Relaxed structures: HPbSeBr

One point defect at a time was put into HPbSeBr: Pb vacancy; Se-on-Pb antisite; H interstitial. The perfect cell has 24 atoms. Its lattice was held, and the atoms relaxed.

A neutral Pb vacancy in HPbSeBr (C2/m), 24-atom cell, relaxed in r2SCAN+rVV10:
23
Lattice="-5.7655 -6.5072 0.1825 -5.7655 6.5072 0.1825 3.8346 0 -8.245" pbc="T T T"
Br -3.258 0 -7.352
Br -3.304 -4.327 -7.07
Br -3.304 4.327 -7.07
Pb -0.538 -2.161 -6.571
Pb -0.538 2.161 -6.571
H 1.862 0 -5.544
Se 0.515 0 -4.97
Se -5.696 -2.583 -4.156
Se -5.696 2.583 -4.156
H -3.779 -1.437 -3.911
Se -2.27 -1.206 -3.853
Se -2.27 1.206 -3.853
H -3.779 1.437 -3.911
H -4.848 -3.654 -3.61
H -4.848 3.654 -3.61
Se -7.8 0 -3.108
H -9.108 0 -2.44
Pb -7.003 -2.055 -1.324
Pb -7.003 2.055 -1.324
Br -4.095 -4.207 -0.972
Pb -1.123 0 -0.973
Br -4.095 4.207 -0.972
Br -4.003 0 -0.839

A neutral Pb vacancy in HPbSeBr (C2/m), 24-atom cell, relaxed in rVV10:
23
Lattice="-5.7989 -6.5756 0.1835 -5.7989 6.5756 0.1835 3.855 0 -8.3493" pbc="T T T"
Br -3.281 0 -7.399
Br -3.325 -4.326 -7.163
Br -3.325 4.326 -7.163
Pb -0.568 -2.189 -6.703
Pb -0.568 2.189 -6.703
H 1.894 0 -5.653
Se 0.526 0 -5.072
Se -5.767 -2.624 -4.189
Se -5.767 2.624 -4.189
H -3.742 -1.463 -3.859
Se -2.221 -1.253 -3.855
Se -2.221 1.253 -3.855
H -3.742 1.463 -3.859
H -4.896 -3.716 -3.663
H -4.896 3.716 -3.663
Se -7.836 0 -3.205
H -9.187 0 -2.58
Pb -7.052 -2.081 -1.356
Pb -7.052 2.081 -1.356
Br -4.197 -4.31 -0.99
Pb -1.037 0 -0.98
Br -4.197 4.31 -0.99
Br -4.045 0 -0.861

A neutral Se-on-Pb antisite in HPbSeBr (C2/m), 24-atom cell, relaxed in r2SCAN+rVV10:
24
Lattice="-5.7655 -6.5072 0.1825 -5.7655 6.5072 0.1825 3.8346 0 -8.245" pbc="T T T"
Br -3.492 -4.267 -6.963
Br -3.492 4.267 -6.963
Br -3.02 0 -6.896
Pb -0.621 -2.052 -6.654
Pb -0.621 2.052 -6.654
Se -6.49 0 -6.081
H -4.304 -1.731 -5.424
H -4.304 1.731 -5.424
H 1.676 0 -5.267
Se -5.653 -1.79 -4.814
Se 0.283 0 -4.799
Se -5.653 1.79 -4.814
Se -2.001 -2.159 -3.3
Se -2.001 2.159 -3.3
H -3.417 -2.211 -2.913
Se -7.995 0 -2.858
H -3.417 2.211 -2.913
H -9.287 0 -2.164
Pb -1.235 0 -1.436
Pb -7.263 -2.211 -1.148
Pb -7.263 2.211 -1.148
Br -4.352 -4.17 -0.911
Br -4.352 4.17 -0.911
Br -4.085 0 -0.805

A neutral Se-on-Pb antisite in HPbSeBr (C2/m), 24-atom cell, relaxed in rVV10:
24
Lattice="-5.7989 -6.5756 0.1835 -5.7989 6.5756 0.1835 3.855 0 -8.3493" pbc="T T T"
Br -3.477 -4.334 -7.048
Br -3.068 0 -6.997
Br -3.477 4.334 -7.048
Pb -0.63 -2.094 -6.722
Pb -0.63 2.094 -6.722
Se -6.592 0 -6.126
H -4.314 -1.721 -5.51
H -4.314 1.721 -5.51
H 1.699 0 -5.259
Se -5.666 -1.822 -4.86
Se -5.666 1.822 -4.86
Se 0.274 0 -4.821
Se -2.01 -2.203 -3.38
Se -2.01 2.203 -3.38
H -3.452 -2.287 -3.008
H -3.452 2.287 -3.008
Se -8.046 0 -2.896
H -9.333 0 -2.15
Pb -1.242 0 -1.478
Pb -7.277 -2.234 -1.158
Pb -7.277 2.234 -1.158
Br -4.404 -4.209 -0.924
Br -4.404 4.209 -0.924
Br -4.146 0 -0.841

A neutral H interstitial in HPbSeBr (C2/m), 24-atom cell, spin-polarized, relaxed in r2SCAN+rVV10:
25
Lattice="-5.7655 -6.5072 0.1825 -5.7655 6.5072 0.1825 3.8346 0 -8.245" pbc="T T T"
Br -3.341 -4.022 -7.219
Br -2.939 -0.001 -7.155
Br -3.342 4.021 -7.221
Pb -0.577 -2.255 -6.677
Pb -0.579 2.253 -6.676
H 1.636 0.002 -6.211
H -4.422 -1.428 -5.671
H -4.422 1.425 -5.67
Pb -7.24 -0.001 -5.554
Se 0.656 -0.001 -5.115
Se -5.416 -2.035 -4.756
Se -5.417 2.033 -4.757
Se -1.747 -2.07 -3.529
H -3.218 -1.961 -3.46
H -3.219 1.96 -3.46
Se -1.747 2.072 -3.528
Se -8.51 0 -3.066
Pb -7.331 -2.173 -1.509
Pb -1.139 0.001 -1.532
Pb -7.331 2.174 -1.511
Br -4.358 -3.808 -1.204
Br -4.358 3.81 -1.201
Br -3.857 0.001 -0.897
H -9.698 -0.373 0.205
H -9.698 0.377 0.205

A neutral H interstitial in HPbSeBr (C2/m), 24-atom cell, spin-polarized, relaxed in rVV10:
25
Lattice="-5.7989 -6.5756 0.1835 -5.7989 6.5756 0.1835 3.855 0 -8.3493" pbc="T T T"
Br -3.341 -4.128 -7.313
Br -3.023 0 -7.278
Br -3.342 4.126 -7.314
Pb -0.599 -2.286 -6.753
Pb -0.601 2.284 -6.752
H 1.658 0.005 -6.244
H -4.411 -1.449 -5.757
H -4.41 1.445 -5.756
Pb -7.254 -0.002 -5.58
Se 0.638 -0.002 -5.156
Se -5.386 -2.083 -4.805
Se -5.387 2.081 -4.805
H -3.233 -2.05 -3.565
Se -1.733 -2.114 -3.598
H -3.234 2.053 -3.563
Se -1.735 2.115 -3.597
Se -8.556 -0.001 -3.055
Pb -7.323 -2.186 -1.511
Pb -1.186 0.001 -1.548
Pb -7.322 2.186 -1.513
Br -4.383 -3.853 -1.211
Br -4.383 3.854 -1.208
Br -3.969 0 -0.952
H -9.854 -0.375 0.202
H -9.856 0.38 0.201
